Computed properties of PbLi4P2 (Cmmm)

PbLi4P2 was derived from CaAg4P2 (Cmmm; itself a constructed crystal) by replacing Ag by Li, then replacing Ca by Pb.

VASP relaxed the cell in r2SCAN+D3(BJ), with PBE PAW potentials (Li_sv, P, Pb_d), a 520 eV cutoff, Gaussian smearing of 0.1 eV. A copy was also relaxed with rev-vdW-DF2 (Quantum ESPRESSO).

Computing times, on virtual CPUs of a shared Intel Xeon server
Method | k-points | One run
r2SCAN+D3(BJ) (VASP) | 10×10×10 | not given
r2SCAN+D3(BJ) (GPAW) | 10×10×10 | 2.9 min on 8 CPUs
rev-vdW-DF2 (Quantum ESPRESSO) | 10×10×10 | not given
r2SCAN+D3(BJ) (GPAW, second run) | 10×10×10 | 4.5 min on 6 CPUs
HSE06+D3(BJ) (VASP) | 6×6×6 | not given
One run is the wall time to compute the 7-atom cell from scratch, at fixed geometry with those k-points, plus any analysis of its bands, orbitals and charges, which differs between methods.

The cell's proportions changed by 70% as it relaxed. A machine-learned potential finds that this structure, once disturbed, distorts and gains at least 129 meV per atom. The formation energy's elemental references include orthorhombic P. The density of states is a broadened average over interpolated bands, and can be 20% or more from the value at the Fermi level itself.

The crystal is orthorhombic (Cmmm). Its primitive cell in JSON:
{"lattice_angstrom": [[2.4028, -5.3163, 0.0], [2.4028, 5.3163, 0.0], [0.0, 0.0, 4.7729]], "species": ["P", "P", "Pb", "Li", "Li", "Li", "Li"], "fractional": [[0.6011, 0.3989, 0.5], [0.3989, 0.6011, 0.5], [0.0, 0.0, 0.0], [0.6619, 0.3381, 0.0], [0.3381, 0.6619, 0.0], [0.8298, 0.1702, 0.5], [0.1702, 0.8298, 0.5]]}

Property | r2SCAN+D3(BJ) | rev-vdW-DF2
Formation energy (eV/atom) | −0.331 | −0.280
Volume per atom (Å³) | 17.42 | 18.17
Density of states at E_F (states/eV per atom) | 0.37 | 0.39

It has no band gap in r2SCAN+D3(BJ), and the states at the Fermi level are mainly Pb p and P p.